Relaxed structures: Im-3m Na(110) on Fm-3m ErAs(100)

12 cells of Na(110) on 9 of ErAs(100), with [3-3-1] along [01-3]; the film is strained by +0.6% and −0.8% in the plane and +0.2% along its normal. The learned potential PET-MAD placed the film on the substrate, for up to three pairs of terminations. DFT then relaxed up to 6 Å on each side of the interface, with the rest of the substrate held and the rest of the film rigid, and the same atoms of each slab alone.

The interface (As45Er45Na48), relaxed in r2SCAN+rVV10:
138
Lattice="4.0578 8.1156 0 -16.2313 4.0578 0 0 0 38.4" pbc="T T F"
As -6.089 2.033 7.491
As -2.031 2.033 7.491
As -14.204 6.09 7.491
As -10.147 6.09 7.491
As -6.089 6.09 7.491
As -2.031 6.09 7.491
As 2.027 6.09 7.491
As -10.147 10.148 7.491
As -6.089 10.148 7.491
Er -0.004 0.005 7.638
Er -12.177 4.063 7.638
Er -8.119 4.063 7.638
Er -4.061 4.063 7.638
Er -0.004 4.063 7.638
Er -12.177 8.12 7.638
Er -8.119 8.12 7.638
Er -4.061 8.12 7.638
Er -0.004 8.12 7.638
Er -6.089 2.031 10.441
Er -2.031 2.031 10.441
Er -14.204 6.089 10.441
Er -10.147 6.089 10.441
Er -6.089 6.089 10.441
Er -2.031 6.089 10.441
Er 2.027 6.089 10.441
Er -10.147 10.146 10.441
Er -6.089 10.146 10.441
As -0.004 0.002 10.473
As -12.177 4.06 10.473
As -8.119 4.06 10.473
As -4.061 4.06 10.473
As -0.004 4.06 10.473
As -12.177 8.118 10.473
As -8.119 8.118 10.473
As -4.061 8.118 10.473
As -0.004 8.118 10.473
Er 0 0 13.364
As -6.087 2.029 13.364
As -2.029 2.029 13.364
Er -12.173 4.058 13.364
Er -8.116 4.058 13.364
Er -4.058 4.058 13.364
Er 0 4.058 13.364
As -14.202 6.087 13.364
As -10.145 6.087 13.364
As -6.087 6.087 13.364
As -2.029 6.087 13.364
As 2.029 6.087 13.364
Er -12.173 8.116 13.364
Er -8.116 8.116 13.364
Er -4.058 8.116 13.364
Er 0 8.116 13.364
As -10.145 10.145 13.364
As -6.087 10.145 13.364
Er -6.088 2.031 16.185
Er -2.025 2.029 16.187
As -12.174 4.054 16.241
As -8.12 4.058 16.225
As -4.057 4.064 16.208
As 0.005 4.062 16.221
Er -14.201 6.086 16.215
Er -10.145 6.084 16.22
Er -6.088 6.088 16.205
Er -2.027 6.086 16.198
Er 2.032 6.083 16.21
As -12.173 8.117 16.245
As -8.118 8.117 16.246
As -4.06 8.113 16.216
As 0.004 8.109 16.205
Er -10.144 10.144 16.222
Er -6.089 10.143 16.215
As -12.17 12.168 16.232
Er -4.062 4.043 18.925
Er -0.039 4.058 18.944
Er -4.021 8.108 18.933
Er 0.003 8.147 18.913
Er -0.02 0.021 18.962
Er -8.086 4.04 18.953
Er -12.17 4.054 18.975
Er -12.181 8.115 18.98
Er -8.106 8.095 18.982
As -6.075 2.024 19.13
As -2.043 2.036 19.134
As -6.059 6.085 19.246
As -14.216 6.095 19.261
As -10.131 6.064 19.278
As -2.019 6.093 19.256
As 2.003 6.086 19.332
As -6.072 10.13 19.304
As -10.158 10.154 19.33
Na 1.592 3.626 21.938
Na -10.067 3.762 21.893
Na -14.061 4.593 21.926
Na -0.128 6.59 21.91
Na -1.852 1.839 22.001
Na -5.895 2.229 21.992
Na -3.304 5.585 21.984
Na -7.159 5.899 22.014
Na -12.562 10.324 21.965
Na -10.968 6.875 22.064
Na -5.26 8.736 22.051
Na -8.788 9.641 22.05
Na -1.04 4.445 24.838
Na -2.495 7.877 24.831
Na 0.265 1.085 24.925
Na -7.95 3.151 24.888
Na -11.97 4.17 24.916
Na -3.846 2.161 24.976
Na -5.197 5.501 25.011
Na -9.188 6.519 25.026
Na 1.606 6.911 24.985
Na -13.215 7.557 25.03
Na -10.62 9.896 25.039
Na -6.646 8.894 25.095
Na -1.801 1.626 27.919
Na -5.859 2.64 27.919
Na -9.916 3.655 27.919
Na 0.905 3.993 27.919
Na -13.974 4.669 27.919
Na -3.153 5.007 27.919
Na -7.211 6.022 27.919
Na -11.269 7.036 27.919
Na -0.448 7.375 27.919
Na -4.506 8.389 27.919
Na -8.564 9.403 27.919
Na -12.621 10.418 27.919
Na 0.228 1.123 30.881
Na -3.829 2.137 30.881
Na -7.887 3.152 30.881
Na -11.945 4.166 30.881
Na -1.124 4.504 30.881
Na -5.182 5.519 30.881
Na -9.24 6.533 30.881
Na 1.581 6.871 30.881
Na -13.298 7.548 30.881
Na -2.477 7.886 30.881
Na -6.535 8.9 30.881
Na -10.592 9.915 30.881

The strained slab of Im-3m Na(110) alone (Na48), relaxed in r2SCAN+rVV10:
48
Lattice="4.0578 8.1156 0 -16.2313 4.0578 0 0 0 22.4" pbc="T T F"
Na -1.808 1.651 6.731
Na -5.839 2.542 6.734
Na -9.941 3.638 6.724
Na 0.955 3.929 6.742
Na -13.945 4.611 6.724
Na -3.213 5.008 6.747
Na -7.205 5.93 6.739
Na -11.286 7.016 6.741
Na -4.562 8.381 6.737
Na -12.63 10.423 6.744
Na -0.393 7.305 6.759
Na -8.543 9.329 6.755
Na 0.241 1.099 9.693
Na -3.825 2.117 9.714
Na -7.892 3.117 9.69
Na -11.94 4.141 9.706
Na -1.113 4.484 9.682
Na -5.193 5.486 9.727
Na -9.235 6.502 9.703
Na 1.594 6.86 9.731
Na -13.294 7.535 9.721
Na -2.481 7.855 9.675
Na -6.534 8.866 9.727
Na -10.587 9.886 9.708
Na -1.791 1.619 12.648
Na -5.849 2.634 12.648
Na -9.906 3.648 12.648
Na 0.914 3.986 12.648
Na -13.964 4.662 12.648
Na -3.143 5.001 12.648
Na -7.201 6.015 12.648
Na -11.259 7.03 12.648
Na -0.438 7.368 12.648
Na -4.496 8.382 12.648
Na -8.554 9.397 12.648
Na -12.612 10.411 12.648
Na 0.238 1.116 15.61
Na -3.819 2.13 15.61
Na -7.877 3.145 15.61
Na -11.935 4.159 15.61
Na -1.114 4.497 15.61
Na -5.172 5.512 15.61
Na -9.23 6.526 15.61
Na 1.591 6.865 15.61
Na -13.288 7.541 15.61
Na -2.467 7.879 15.61
Na -6.525 8.893 15.61
Na -10.582 9.908 15.61
